Relaxed structures: Fm-3m TaN(100) on Fm-3m Na2Se(110)

10 cells of TaN(100) on 3 of Na2Se(110), with [01-3] along [001]; the film is strained by +3.0% and −2.9% in the plane and +0.3% along its normal. The learned potential PET-MAD placed the film on the substrate, for up to three pairs of terminations. DFT then relaxed up to 6 Å on each side of the interface, with the rest of the substrate held and the rest of the film rigid, and the same atoms of each slab alone.

The interface (60 N, 48 Na, 24 Se and 60 Ta atoms), relaxed in r2SCAN+rVV10:
192
Lattice="0 6.7356 0 -14.2883 0 0 0 0 44.8" pbc="T T F"
Na -14.284 1.824 7.136
Na -9.521 1.824 7.136
Na -4.758 1.824 7.136
Se -11.902 3.365 7.144
Se -7.139 3.365 7.144
Se -2.377 3.365 7.144
Na -14.284 4.904 7.144
Na -9.521 4.904 7.144
Na -4.758 4.904 7.144
Se -9.527 0.001 9.383
Se -4.764 0.001 9.383
Se -0.001 0.001 9.383
Na -11.907 1.697 9.472
Na -7.145 1.697 9.472
Na -2.382 1.697 9.472
Na -11.909 5.037 9.468
Na -7.146 5.037 9.468
Na -2.384 5.037 9.468
Na -9.526 1.684 11.834
Na -4.763 1.684 11.834
Na 0 1.684 11.834
Se -11.907 3.368 11.834
Se -7.144 3.368 11.834
Se -2.381 3.368 11.834
Na -9.526 5.052 11.834
Na -4.763 5.052 11.834
Na 0 5.052 11.834
Se -9.526 0 14.215
Se -4.763 0 14.215
Se 0 0 14.215
Na -11.907 1.684 14.215
Na -7.144 1.684 14.215
Na -2.381 1.684 14.215
Na -11.907 5.052 14.215
Na -7.144 5.052 14.215
Na -2.381 5.052 14.215
Na -9.526 1.684 16.596
Na -4.763 1.684 16.596
Na 0 1.684 16.596
Se -11.907 3.368 16.596
Se -7.144 3.368 16.596
Se -2.381 3.368 16.596
Na -9.526 5.052 16.596
Na -4.763 5.052 16.596
Na 0 5.052 16.596
Se -9.526 0 18.978
Se -4.763 0 18.978
Se 0 0 18.978
Na -11.907 1.684 18.978
Na -7.144 1.684 18.978
Na -2.381 1.684 18.978
Na -11.907 5.052 18.978
Na -7.144 5.052 18.978
Na -2.381 5.052 18.978
Na -0.067 1.693 21.334
Se -11.911 3.367 21.312
Na -9.475 5.038 21.328
Na -9.502 1.699 21.361
Na -4.735 1.683 21.411
Se -7.119 3.355 21.399
Se -2.41 3.383 21.388
Na -0.037 5.04 21.366
Na -4.783 5.058 21.41
Na -12.029 1.717 23.641
Na -11.819 5.016 23.64
Se -0.101 0.009 23.695
Na -7.132 1.523 23.713
Na -2.408 5.208 23.732
Se -9.439 6.723 23.681
Se -4.774 0.009 23.866
Na -2.255 1.838 23.891
Na -7.265 4.929 23.854
N -11.928 3.384 25.709
N -4.826 3.376 26.144
N -7.718 4.761 26.345
N -6.406 0.752 26.4
N -1.841 1.993 26.41
N -9.068 2.064 26.37
N -0.441 4.695 26.411
N -3.197 5.985 26.428
N -10.635 6.111 26.423
N -13.202 0.67 26.454
Ta -4.174 1.2 26.526
Ta -5.444 5.551 26.543
Ta -8.623 6.718 26.534
Ta -0.938 0.014 26.572
Ta -13.835 2.792 26.647
Ta -6.803 2.82 26.624
Ta -2.874 3.895 26.596
Ta -9.983 3.982 26.649
Ta -11.267 1.512 26.685
Ta -12.54 5.282 26.689
Ta -13.539 0.635 28.639
Ta -6.103 0.804 28.554
Ta -2.009 1.919 28.562
Ta -9.121 1.993 28.603
Ta -4.786 3.383 28.578
Ta -7.709 4.812 28.558
Ta -0.482 4.787 28.62
Ta -3.511 5.919 28.569
Ta -10.335 6.114 28.625
N -7.008 2.758 28.744
Ta -11.951 3.375 28.67
N -8.204 0.098 28.794
N -11.297 1.319 28.805
N -4.011 1.311 28.826
N -14.124 2.715 28.794
N -9.784 4.036 28.815
N -2.537 4.006 28.757
N -12.549 5.444 28.799
N -5.629 5.414 28.803
N -1.39 6.68 28.803
N -13.329 0.685 30.844
N -6.142 0.705 30.811
N -9.016 2.032 30.833
N -1.858 2.03 30.797
N -4.731 3.377 30.775
N -7.603 4.731 30.799
N -0.433 4.743 30.838
N -3.32 6.048 30.813
N -10.414 6.086 30.836
N -11.873 3.383 30.851
Ta -8.26 0.03 31.093
Ta -1.177 0.01 31.088
Ta -11.159 1.357 31.083
Ta -3.975 1.354 31.086
Ta -14.017 2.725 31.08
Ta -6.852 2.724 31.086
Ta -2.559 4.034 31.077
Ta -9.712 4.063 31.091
Ta -12.547 5.42 31.085
Ta -5.452 5.414 31.078
Ta -13.704 0.65 33.058
Ta -6.56 0.65 33.058
Ta -9.418 1.997 33.058
Ta -2.274 1.997 33.058
Ta -12.276 3.344 33.058
Ta -5.131 3.344 33.058
Ta -7.989 4.691 33.058
Ta -0.845 4.691 33.058
Ta -10.847 6.039 33.058
Ta -3.703 6.039 33.058
N -11.578 1.317 33.253
N -4.434 1.317 33.253
N -7.292 2.664 33.253
N -0.147 2.664 33.253
N -10.149 4.012 33.253
N -3.005 4.012 33.253
N -13.007 5.359 33.253
N -5.863 5.359 33.253
N -8.72 6.706 33.253
N -1.576 6.706 33.253
N -13.595 0.66 35.262
N -6.451 0.66 35.262
N -9.309 2.007 35.262
N -2.165 2.007 35.262
N -12.167 3.354 35.262
N -5.022 3.354 35.262
N -7.88 4.701 35.262
N -0.736 4.701 35.262
N -10.738 6.048 35.262
N -3.594 6.048 35.262
Ta -11.457 1.337 35.51
Ta -4.313 1.337 35.51
Ta -7.171 2.684 35.51
Ta -0.027 2.684 35.51
Ta -10.029 4.031 35.51
Ta -2.884 4.031 35.51
Ta -12.886 5.378 35.51
Ta -5.742 5.378 35.51
Ta -8.6 6.725 35.51
Ta -1.456 6.725 35.51
Ta -13.768 0.656 37.431
Ta -6.623 0.656 37.431
Ta -9.481 2.003 37.431
Ta -2.337 2.003 37.431
Ta -12.339 3.351 37.431
Ta -5.195 3.351 37.431
Ta -8.052 4.698 37.431
Ta -0.908 4.698 37.431
Ta -10.91 6.045 37.431
Ta -3.766 6.045 37.431
N -11.62 1.329 37.79
N -4.476 1.329 37.79
N -7.333 2.677 37.79
N -0.189 2.677 37.79
N -10.191 4.024 37.79
N -3.047 4.024 37.79
N -13.049 5.371 37.79
N -5.905 5.371 37.79
N -8.762 6.718 37.79
N -1.618 6.718 37.79

The strained slab of Fm-3m TaN(100) alone (60 N and 60 Ta atoms), relaxed in r2SCAN+rVV10:
120
Lattice="0 6.7356 0 -14.2883 0 0 0 0 25.6" pbc="T T F"
N -8.904 2.067 7.035
N -4.653 3.42 6.994
N -13.173 0.73 7.06
N -6.092 0.696 7.112
N -1.773 2.055 7.059
N -11.769 3.416 7.117
N -7.468 4.772 7.136
N -0.393 4.76 7.064
N -10.392 6.082 7.071
N -3.167 6.12 7.136
Ta -1 0.069 7.445
Ta -11.036 1.399 7.448
Ta -6.737 2.735 7.448
Ta -2.538 4.059 7.441
Ta -8.285 0.038 7.456
Ta -3.914 1.418 7.46
Ta -13.931 2.747 7.463
Ta -9.607 4.076 7.46
Ta -12.519 5.422 7.452
Ta -5.317 5.442 7.454
Ta -13.344 0.658 9.39
Ta -5.992 0.723 9.386
Ta -1.825 2.047 9.369
Ta -8.994 2.05 9.39
Ta -11.947 3.359 9.388
Ta -4.652 3.441 9.375
Ta -7.694 4.687 9.401
Ta -0.296 4.808 9.388
Ta -3.406 6.05 9.404
Ta -10.261 6.144 9.388
N -1.229 0.005 9.565
N -8.105 0.065 9.583
N -11.166 1.364 9.567
N -3.907 1.412 9.616
N -14.042 2.713 9.618
N -6.802 2.722 9.567
N -9.838 4.044 9.593
N -2.456 4.104 9.558
N -5.556 5.379 9.583
N -12.401 5.452 9.571
N -13.199 0.707 11.593
N -6.021 0.716 11.595
N -8.9 2.058 11.592
N -1.749 2.056 11.582
N -11.768 3.397 11.593
N -4.606 3.41 11.58
N -7.489 4.742 11.603
N -0.312 4.757 11.591
N -10.308 6.106 11.593
N -3.201 6.093 11.603
Ta -8.149 0.049 11.86
Ta -1.046 0.035 11.858
Ta -11.036 1.38 11.857
Ta -3.866 1.402 11.87
Ta -13.89 2.739 11.868
Ta -6.734 2.73 11.859
Ta -9.623 4.081 11.855
Ta -2.441 4.079 11.858
Ta -12.437 5.431 11.859
Ta -5.342 5.423 11.854
Ta -13.586 0.678 13.831
Ta -6.442 0.678 13.831
Ta -9.3 2.025 13.831
Ta -2.156 2.025 13.831
Ta -12.158 3.372 13.831
Ta -5.013 3.372 13.831
Ta -7.871 4.72 13.831
Ta -0.727 4.72 13.831
Ta -10.729 6.067 13.831
Ta -3.584 6.067 13.831
N -11.46 1.345 14.025
N -4.316 1.345 14.025
N -7.173 2.693 14.025
N -0.029 2.693 14.025
N -10.031 4.04 14.025
N -2.887 4.04 14.025
N -12.889 5.387 14.025
N -5.745 5.387 14.025
N -8.602 6.734 14.025
N -1.458 6.734 14.025
N -13.477 0.688 16.035
N -6.333 0.688 16.035
N -9.191 2.035 16.035
N -2.047 2.035 16.035
N -12.049 3.382 16.035
N -4.904 3.382 16.035
N -7.762 4.729 16.035
N -0.618 4.729 16.035
N -10.62 6.077 16.035
N -3.476 6.077 16.035
Ta -8.482 0.018 16.283
Ta -1.337 0.018 16.283
Ta -11.339 1.365 16.283
Ta -4.195 1.365 16.283
Ta -14.197 2.712 16.283
Ta -7.053 2.712 16.283
Ta -9.911 4.059 16.283
Ta -2.766 4.059 16.283
Ta -12.768 5.406 16.283
Ta -5.624 5.406 16.283
Ta -13.649 0.685 18.203
Ta -6.505 0.685 18.203
Ta -9.363 2.032 18.203
Ta -2.219 2.032 18.203
Ta -12.221 3.379 18.203
Ta -5.076 3.379 18.203
Ta -7.934 4.726 18.203
Ta -0.79 4.726 18.203
Ta -10.792 6.073 18.203
Ta -3.648 6.073 18.203
N -8.644 0.011 18.563
N -1.5 0.011 18.563
N -11.502 1.358 18.563
N -4.358 1.358 18.563
N -7.215 2.705 18.563
N -0.071 2.705 18.563
N -10.073 4.052 18.563
N -2.929 4.052 18.563
N -12.931 5.399 18.563
N -5.787 5.399 18.563
